Relaxed surfaces of Ta2Si (Fddd)

Miller indices refer to the conventional cell with roughly a = 5.0 Å, b = 8.7 Å, c = 17.4 Å. A slab's termination, or an adsorbate's site, needn't be the most stable one. Unless it was free, the lattice is the bulk crystal's, which may come from another functional.

A (010) slab (12 Si and 24 Ta atoms), relaxed in r2SCAN:
36
Lattice="5.0258 0 0 2.5129 8.7972 0 0 0 27.1969" pbc="T T F"
Ta 0.628 2.199 7.887
Si 1.971 4.435 7.973
Si 6.824 8.761 7.973
Ta 4.516 5.186 8.321
Ta 4.279 8.01 8.321
Ta 3.141 2.199 8.875
Ta 1.885 6.598 9.484
Ta 0.629 0.748 10.321
Ta 5.653 3.651 10.321
Si 3.112 4.402 10.343
Si 5.683 8.793 10.343
Ta 4.398 6.598 11.052
Ta 3.141 2.199 11.814
Si 4.396 4.405 12.515
Ta 1.884 5.188 12.519
Ta 6.911 8.008 12.519
Si 4.399 8.791 12.515
Ta 0.628 2.199 13.204
Ta 4.398 6.598 13.993
Si 0.626 0.006 14.682
Ta 3.141 0.789 14.678
Ta 3.142 3.61 14.678
Si 5.656 4.392 14.682
Ta 1.885 6.598 15.383
Ta 0.628 2.199 16.145
Si 4.369 0.004 16.854
Si 1.914 4.395 16.854
Ta 4.398 5.147 16.875
Ta 4.397 8.049 16.875
Ta 3.141 2.199 17.713
Ta 1.885 6.598 18.322
Ta 0.747 0.787 18.876
Ta 5.535 3.611 18.876
Si 3.227 0.037 19.224
Si 3.055 4.362 19.224
Ta 4.398 6.598 19.31

A (011) slab (12 Si and 24 Ta atoms), relaxed in r2SCAN:
36
Lattice="5.0258 0 0 0 9.8124 0 0 0 25.308" pbc="T T F"
Si 1.89 4.539 7.63
Si 0.623 9.445 7.63
Ta 2.013 1.954 7.667
Ta 0.5 6.86 7.667
Ta 4.406 3.786 8.225
Ta 3.133 8.692 8.225
Ta 4.375 1.262 9.327
Ta 3.164 6.169 9.327
Si 1.859 0.535 9.753
Si 0.653 5.441 9.753
Ta 1.872 3.168 10.06
Ta 0.641 8.075 10.06
Ta 4.389 3.822 11.347
Ta 3.15 8.728 11.347
Si 3.15 1.533 11.667
Si 4.389 6.44 11.667
Ta 0.634 0.837 12.033
Ta 1.879 5.743 12.033
Ta 1.879 3.2 13.275
Ta 0.634 8.106 13.275
Si 4.389 2.503 13.641
Si 3.15 7.409 13.641
Ta 3.15 0.215 13.961
Ta 4.389 5.121 13.961
Ta 0.641 0.868 15.248
Ta 1.872 5.774 15.248
Si 0.653 3.501 15.555
Si 1.859 8.407 15.555
Ta 3.164 2.774 15.981
Ta 4.375 7.68 15.981
Ta 3.133 0.25 17.083
Ta 4.406 5.156 17.083
Ta 0.5 2.082 17.641
Ta 2.013 6.988 17.641
Si 1.89 4.404 17.678
Si 0.623 9.31 17.678

A (133) slab (20 Si and 40 Ta atoms), relaxed in r2SCAN:
60
Lattice="8.702 0 0 -2.171 9.5692 0 0 0 25.8249" pbc="T T F"
Si 7.584 2.245 7.614
Ta 3.264 8.072 7.836
Si 1.098 6.712 8.101
Si 5.435 6.722 8.132
Ta 3.42 2.964 8.241
Ta 0.376 9.194 8.19
Ta 6.082 9.29 8.247
Ta 5.453 1.131 8.622
Si 1.109 1.806 8.611
Ta 6.102 4.119 8.637
Ta 0.243 4.279 8.72
Ta 3.246 5.538 9.152
Ta -1.07 6.959 9.586
Si 3.242 1.242 10.085
Ta 7.67 1.974 10.313
Ta 1.816 8.284 10.297
Ta 4.716 8.273 10.31
Si 1.089 5.796 10.604
Si 5.454 5.788 10.568
Ta 1.07 0.027 10.822
Ta 1.768 3.232 10.88
Ta 4.718 3.272 10.926
Si 5.442 0.757 11.209
Ta 7.61 4.583 11.432
Ta 3.267 5.986 12.062
Si 7.627 0.258 12.346
Ta 0.35 7.3 12.591
Ta 6.179 7.297 12.63
Ta 3.244 0.975 12.669
Si 1.078 4.774 12.899
Si 5.453 4.795 12.926
Ta 0.352 2.273 13.195
Ta 6.181 2.269 13.234
Ta 3.287 8.595 13.156
Si -1.096 9.311 13.479
Ta 3.264 3.583 13.763
Ta -1.079 4.986 14.392
Si 1.089 8.812 14.616
Ta 1.813 6.298 14.899
Ta 4.763 6.338 14.945
Ta 5.461 9.542 15.003
Si 5.442 3.773 15.221
Si 1.077 3.782 15.257
Ta 1.815 1.296 15.515
Ta 4.715 1.286 15.528
Ta -1.139 7.596 15.512
Si 3.289 8.328 15.739
Ta 7.601 2.611 16.238
Ta 3.285 4.032 16.673
Ta 6.288 5.29 17.105
Ta 0.429 5.45 17.188
Si 5.422 7.763 17.214
Ta 1.078 8.438 17.203
Ta 0.449 0.279 17.578
Ta 6.155 0.375 17.635
Ta 3.111 6.605 17.584
Si 1.096 2.847 17.693
Si 5.433 2.857 17.724
Ta 3.267 1.497 17.989
Si -1.053 7.325 18.211

A (001) slab (8 Si and 16 Ta atoms), relaxed in r2SCAN with the first 12 atoms held:
24
Lattice="5.0258 0 0 2.5129 4.3465 0 0 0 31.0756" pbc="T T F"
Ta 3.141 0.371 11.849
Ta 5.654 1.802 11.849
Ta 3.141 3.26 13.267
Si 1.885 1.087 14.047
Si 5.654 3.26 14.048
Ta 4.398 1.087 14.828
Ta 1.885 2.545 16.247
Ta 4.398 3.975 16.247
Ta 4.398 1.087 17.666
Si 1.885 1.087 18.447
Si 3.141 3.26 18.446
Ta 5.654 3.26 19.227
Ta 4.354 2.557 7.619
Ta 6.954 3.963 7.619
Ta 1.885 1.087 8.69
Si 4.398 1.087 9.679
Si 5.654 3.26 9.677
Ta 3.141 3.26 10.403
Ta 0.627 0.38 20.675
Ta 3.143 1.793 20.675
Ta 5.654 3.26 21.984
Si 4.398 1.087 23.007
Si 3.141 3.26 22.974
Ta 1.885 1.087 23.236

A (111) slab (12 Si and 24 Ta atoms), relaxed in r2SCAN with the first 12 atoms held:
36
Lattice="5.0207 0 0 1.2578 9.0622 0 0 0 26.8901" pbc="T T F"
Ta 3.766 7.782 11.674
Ta 5.018 0.235 12.048
Ta 5.018 2.99 12.73
Ta 1.246 6.058 12.737
Si 2.508 3.747 12.917
Ta 2.498 1.266 13.793
Si 2.508 8.018 13.973
Si 5.018 8.017 13.973
Ta 3.77 5.708 14.153
Si 3.76 3.226 15.029
Ta 5.023 0.915 15.209
Ta 1.25 3.983 15.216
Ta 1.279 8.716 7.667
Ta 2.527 1.259 8.016
Si 5.059 4.88 8.514
Ta 2.607 4.078 8.604
Ta 3.777 7.227 8.551
Ta 5.032 2.33 9.309
Si 1.263 0.037 9.824
Si 3.791 0.007 9.818
Ta 1.311 6.77 9.935
Si 1.202 4.258 10.776
Ta 2.56 1.997 10.947
Ta 3.735 4.996 10.964
Ta 1.257 6.746 15.959
Ta 3.765 8.192 16.321
Ta 2.449 1.937 16.956
Ta 3.755 5.057 16.977
Si 4.99 2.678 17.115
Ta 5.017 0.171 17.96
Ta 1.292 4.548 18.252
Si 2.506 6.92 18.402
Si 5.041 6.915 18.41
Ta 2.537 0.085 19.111
Ta 3.608 2.87 19.193
Si 1.112 2.217 19.437

A (101) slab (20 Si and 40 Ta atoms), relaxed in r2SCAN:
60
Lattice="8.6931 0 0 0 9.1491 0 0 0 25.7735" pbc="T T F"
Si 1.056 4.338 7.348
Si 7.637 8.912 7.348
Ta 5.272 3.519 7.896
Ta 3.421 8.094 7.896
Ta 2.579 2.417 8.133
Ta 6.114 6.991 8.133
Ta 8.278 2.199 8.243
Ta 0.415 6.774 8.243
Si 1.164 0.15 8.363
Si 7.529 4.724 8.363
Ta 5.501 0.793 8.45
Ta 3.192 5.368 8.45
Si 3.274 0.54 9.86
Si 5.419 5.115 9.86
Ta 0.994 4.338 10.053
Ta 7.699 8.912 10.053
Ta 3.953 2.982 10.496
Ta 6.92 3.063 10.468
Ta 1.773 7.638 10.468
Ta 4.74 7.557 10.496
Ta 1.089 1.581 10.814
Ta 7.604 6.156 10.814
Si 5.464 0.873 11.067
Si 3.229 5.447 11.067
Si 7.613 1.208 12.283
Si 1.08 5.782 12.283
Ta 3.266 0.45 12.495
Ta 5.427 5.024 12.495
Ta 2.534 3.668 12.887
Ta 8.314 3.668 12.887
Ta 0.379 8.242 12.887
Ta 6.159 8.242 12.887
Ta 5.427 2.311 13.279
Ta 3.266 6.886 13.279
Si 1.08 1.553 13.49
Si 7.613 6.128 13.49
Si 3.229 1.888 14.707
Si 5.464 6.462 14.707
Ta 7.604 1.18 14.96
Ta 1.089 5.754 14.96
Ta 6.92 4.272 15.305
Ta 3.953 4.353 15.277
Ta 1.773 8.847 15.305
Ta 4.74 8.928 15.277
Ta 0.994 2.998 15.721
Ta 7.699 7.572 15.721
Si 5.419 2.22 15.913
Si 3.274 6.795 15.913
Ta 3.192 1.968 17.323
Ta 5.501 6.542 17.323
Si 7.529 2.611 17.411
Si 1.164 7.186 17.411
Ta 0.415 0.562 17.531
Ta 8.278 5.136 17.531
Ta 6.114 0.344 17.64
Ta 2.579 4.919 17.64
Ta 5.272 3.816 17.877
Ta 3.421 8.39 17.877
Si 1.056 2.997 18.426
Si 7.637 7.572 18.426

A (013) slab (20 Si and 40 Ta atoms), relaxed in r2SCAN:
60
Lattice="5.0258 0 0 0 15.7297 0 0 0 25.84" pbc="T T F"
Si 0.619 1.487 7.368
Si 4.407 9.351 7.368
Ta 1.807 5.843 7.885
Ta 3.219 13.708 7.885
Ta 4.422 3.806 8.139
Ta 0.604 11.671 8.139
Ta 3.182 1.048 8.185
Ta 1.844 8.913 8.185
Si 1.898 3.313 8.416
Si 3.128 11.178 8.416
Ta 4.376 6.999 8.493
Ta 0.65 14.864 8.493
Si 3.153 5.119 9.917
Si 1.873 12.984 9.917
Ta 0.62 1.595 10.064
Ta 4.406 9.46 10.064
Ta 1.882 7.38 10.442
Ta 3.143 15.245 10.442
Ta 0.665 4.642 10.494
Ta 4.361 12.507 10.494
Ta 3.108 2.693 10.862
Ta 1.918 10.558 10.862
Si 4.396 6.947 11.098
Si 0.63 14.812 11.098
Si 4.413 0.907 12.314
Si 0.613 8.772 12.314
Ta 3.139 5.132 12.54
Ta 1.887 12.997 12.54
Ta 1.902 0.455 12.947
Ta 0.611 3.148 12.893
Ta 3.124 8.32 12.947
Ta 4.415 11.013 12.893
Ta 0.626 6.336 13.3
Ta 4.4 14.201 13.3
Si 3.125 2.696 13.526
Si 1.9 10.561 13.526
Si 1.883 4.521 14.742
Si 3.143 12.385 14.742
Ta 4.431 0.91 14.978
Ta 0.595 8.775 14.978
Ta 3.178 6.826 15.346
Ta 1.848 14.691 15.346
Ta 4.395 4.088 15.398
Ta 0.63 11.953 15.398
Ta 1.893 2.008 15.776
Ta 3.133 9.873 15.776
Si 0.64 6.349 15.923
Si 4.386 14.214 15.923
Ta 1.863 4.469 17.347
Ta 3.163 12.334 17.347
Si 0.615 0.29 17.424
Si 4.411 8.155 17.424
Ta 4.356 2.555 17.655
Ta 1.909 7.662 17.701
Ta 0.669 10.42 17.655
Ta 3.116 15.526 17.701
Ta 4.32 5.625 17.955
Ta 0.706 13.49 17.955
Si 1.894 2.117 18.472
Si 3.132 9.982 18.472

A (012) slab (16 Si and 32 Ta atoms), relaxed in r2SCAN:
48
Lattice="5.0258 0 0 2.5129 12.3677 0 0 0 27.2676" pbc="T T F"
Si 4.45 7.156 7.365
Ta 4.502 4.688 8.164
Ta 1.869 6.622 8.176
Ta 5.655 9.253 8.583
Si 3.159 8.759 8.749
Ta 3.177 11.345 8.718
Si 3.123 2.443 8.843
Ta 0.585 1.899 9.532
Ta 5.659 12.294 9.543
Ta 1.837 4.545 9.916
Ta 4.388 6.687 10.028
Si 4.344 4.003 10.578
Si 6.918 10.189 10.584
Ta 1.908 7.628 11.014
Ta 4.381 9.596 11.061
Ta 3.137 12.329 11.512
Ta 3.129 1.935 11.571
Si 5.658 5.56 12.068
Si 5.643 11.719 12.087
Ta 0.617 2.962 12.599
Ta 3.138 5.016 12.659
Ta 4.399 7.65 13.112
Ta 6.903 9.68 13.152
Si 1.887 0.907 13.644
Si 1.887 7.099 13.624
Ta 4.39 10.693 14.115
Ta 4.4 0.356 14.155
Ta 3.138 2.99 14.609
Ta 5.642 5.045 14.668
Si 0.632 2.446 15.199
Si 3.13 8.654 15.181
Ta 3.128 6.071 15.697
Ta 5.65 8.045 15.756
Ta 6.895 10.777 16.206
Ta 1.908 0.379 16.254
Si 4.344 4.003 16.69
Si 4.405 10.185 16.683
Ta 4.388 1.319 17.239
Ta 1.837 3.461 17.351
Ta 5.611 6.107 17.735
Ta 3.146 8.08 17.724
Si 3.123 5.563 18.425
Si 5.672 11.615 18.517
Ta 5.69 9.029 18.55
Ta 3.143 11.12 18.684
Ta 1.869 1.384 19.092
Ta 4.502 3.317 19.104
Si 4.45 0.85 19.903

A (100) slab (20 Si and 40 Ta atoms), relaxed in r2SCAN:
60
Lattice="8.6931 0 0 4.3465 8.7972 0 0 0 26.2081" pbc="T T F"
Si 1.089 0.027 7.337
Si 9.777 4.372 7.337
Ta 5.516 0.941 7.612
Ta 8.282 2.077 7.627
Ta 2.585 2.322 7.627
Ta 5.35 3.457 7.612
Si 7.59 4.507 8.466
Si 7.623 8.689 8.466
Ta 3.202 5.096 8.714
Ta 12.011 8.1 8.714
Ta 9.204 6.542 8.752
Ta 6.008 6.653 8.752
Ta 1.163 0.775 9.937
Ta 9.703 3.623 9.937
Si 5.456 0.018 9.975
Ta 3.912 2.11 10.02
Ta 6.955 2.288 10.02
Si 5.41 4.38 9.975
Si 7.626 0.017 11.22
Si 3.24 4.382 11.22
Ta 7.606 5.172 11.177
Ta 4.728 6.585 11.187
Ta 10.485 6.61 11.187
Ta 7.607 8.024 11.177
Si 1.101 0.004 12.475
Ta 5.431 0.787 12.492
Ta 2.536 2.213 12.521
Ta 8.331 2.186 12.521
Ta 5.436 3.612 12.492
Si 9.765 4.395 12.475
Si 7.621 4.402 13.733
Ta 3.257 5.185 13.716
Ta 6.158 6.584 13.687
Ta 9.055 6.612 13.687
Ta 11.956 8.011 13.716
Si 7.592 8.794 13.733
Ta 1.086 0.774 15.031
Ta 3.965 2.212 15.021
Ta 6.902 2.187 15.021
Ta 9.78 3.625 15.031
Si 5.453 4.415 14.988
Si 9.76 8.781 14.988
Si 3.283 4.417 16.233
Ta 10.432 6.509 16.188
Ta 4.781 6.687 16.188
Si 11.93 8.779 16.233
Ta 7.683 5.174 16.271
Ta 7.53 8.022 16.271
Ta 5.375 0.697 17.494
Ta 2.685 2.144 17.457
Ta 8.182 2.255 17.457
Ta 5.491 3.701 17.494
Si 1.071 0.108 17.742
Si 9.796 4.29 17.742
Ta 3.343 5.34 18.596
Ta 6.108 6.475 18.581
Ta 9.104 6.721 18.581
Ta 11.87 7.856 18.596
Si 7.609 4.426 18.871
Si 7.604 8.77 18.871

A (113) slab (12 Si and 24 Ta atoms), relaxed in r2SCAN with the first 12 atoms held:
36
Lattice="5.0207 0 0 -1.2474 10.9538 0 0 0 24.9742" pbc="T T F"
Ta 0.003 0.669 10.944
Ta 1.256 9.622 11.26
Ta 0.012 3.924 11.559
Ta 2.513 1.923 11.874
Si 3.771 6.125 12.283
Ta 3.78 8.753 12.432
Ta 1.26 6.752 12.748
Si 1.255 0 13.156
Si 3.766 0 13.157
Ta 2.513 4.202 13.565
Ta -0.007 2.201 13.881
Si 0.003 4.828 14.03
Ta 2.512 3.286 7.625
Ta -0.002 1.415 7.893
Ta 2.641 6.25 8.179
Ta 0.014 4.467 8.436
Si 1.305 8.726 8.624
Ta 2.518 0.391 8.992
Ta 3.81 9.423 9.259
Si 1.273 2.597 9.732
Si 3.757 2.606 9.731
Ta -0.018 6.804 9.991
Ta 2.488 4.818 10.396
Si 2.502 7.47 10.496
Ta 1.268 9.017 14.426
Ta 3.769 7.096 14.785
Ta 2.507 1.453 15.012
Ta 3.765 10.198 15.446
Ta 1.305 6.164 15.771
Si 1.247 3.615 15.99
Ta 3.743 4.125 16.134
Si 0.07 8.284 16.722
Si 2.465 8.292 16.742
Ta -0.081 1.592 16.82
Ta 1.273 10.595 17.028
Si 2.52 2.199 17.601

A (131) slab (20 Si and 40 Ta atoms), relaxed in r2SCAN:
60
Lattice="8.702 0 0 2.177 8.8863 0 0 0 27.3257" pbc="T T F"
Si 5.435 4.567 7.554
Si 7.566 0.08 7.958
Ta 3.377 1.016 8.386
Ta 6.131 2.174 8.467
Ta 8.96 2.313 8.543
Ta 3.249 3.664 8.664
Ta 7.603 5.187 8.886
Ta 4.723 6.6 9.034
Si 3.274 8.789 9.01
Ta 1.762 6.697 9.172
Ta 7.635 8.056 9.236
Si 5.439 4.248 9.939
Si 1.092 4.289 9.908
Ta 7.674 0.485 10.624
Si 5.424 8.616 10.573
Ta 1.753 1.855 10.867
Ta 4.717 1.908 10.885
Ta 7.612 3.31 11.075
Ta 3.271 4.857 11.292
Ta 9.057 6.248 11.488
Ta 6.156 6.26 11.48
Ta 3.24 7.699 11.624
Si 7.622 8.448 11.81
Si 1.088 3.901 12.415
Si 5.442 3.909 12.43
Si 9.795 8.277 13.054
Ta 3.252 0.155 13.16
Ta 6.171 1.555 13.387
Ta 9.048 1.563 13.357
Ta 3.261 2.958 13.55
Ta 7.606 4.51 13.776
Ta 4.696 5.913 13.939
Ta 1.819 5.905 13.969
Ta 7.615 7.313 14.165
Si 3.25 8.077 14.272
Si 1.077 3.567 14.911
Si 5.426 3.559 14.896
Si 5.422 7.906 15.516
Ta 9.805 8.655 15.701
Ta 1.81 1.22 15.838
Ta 4.711 1.208 15.846
Ta 7.596 2.611 16.033
Ta 3.255 4.158 16.251
Ta 6.15 5.56 16.441
Ta 9.114 5.613 16.459
Ta 3.194 6.983 16.702
Si 7.62 7.738 16.753
Si 1.073 3.179 17.418
Si 5.428 3.22 17.387
Ta 5.409 8.299 18.089
Ta 0.403 0.771 18.153
Ta 6.144 0.868 18.292
Si 9.77 7.566 18.315
Ta 3.264 2.281 18.439
Ta 7.618 3.804 18.662
Ta 1.907 5.155 18.782
Ta 4.737 5.294 18.859
Ta 7.49 6.452 18.94
Si 3.301 7.388 19.368
Si 5.432 2.901 19.771
